Relaxed crystal structures

Pb2SCl2 (P-3m1), relaxed in r2SCAN+rVV10:
{"group": "P-3m1", "cell": {"a": 4.29, "c": 8.958}, "sites": [["Pb", "2d", "1/3", "2/3", 0.1891], ["S", "1a", 0, 0, 0], ["Cl", "2d", "1/3", "2/3", 0.6443]]}

Cd2OF2 (P-3m1), relaxed in r2SCAN+rVV10:
{"group": "P-3m1", "cell": {"a": 3.52, "c": 6.026}, "sites": [["Cd", "2d", "1/3", "2/3", 0.2088], ["O", "1a", 0, 0, 0], ["F", "2d", "1/3", "2/3", 0.6343]]}

Zn2OF2 (P-3m1), relaxed in r2SCAN+rVV10:
{"group": "P-3m1", "cell": {"a": 3.071, "c": 6.557}, "sites": [["Zn", "2d", "1/3", "2/3", 0.1836], ["O", "1a", 0, 0, 0], ["F", "2d", "1/3", "2/3", 0.6657]]}

Ga2O3 (P-3m1), relaxed in r2SCAN+rVV10:
{"group": "P-3m1", "cell": {"a": 2.989, "c": 6.65}, "sites": [["Ga", "2d", "1/3", "2/3", 0.2093], ["O", "1a", 0, 0, 0], ["O", "2d", "1/3", "2/3", 0.6836]]}

In2O3 (P-3m1), relaxed in r2SCAN+rVV10:
{"group": "P-3m1", "cell": {"a": 3.419, "c": 6.027}, "sites": [["In", "2d", "1/3", "2/3", 0.2381], ["O", "1a", 0, 0, 0], ["O", "2d", "1/3", "2/3", 0.653]]}

Cd2OCl2 (P-3m1), relaxed in r2SCAN+rVV10:
{"group": "P-3m1", "cell": {"a": 3.571, "c": 8.666}, "sites": [["Cd", "2d", "1/3", "2/3", 0.1457], ["O", "1a", 0, 0, 0], ["Cl", "2d", "1/3", "2/3", 0.6738]]}

Cd2OBr2 (P-3m1), relaxed in r2SCAN+rVV10:
{"group": "P-3m1", "cell": {"a": 3.668, "c": 9.081}, "sites": [["Cd", "2d", "1/3", "2/3", 0.1354], ["O", "1a", 0, 0, 0], ["Br", "2d", "1/3", "2/3", 0.6765]]}
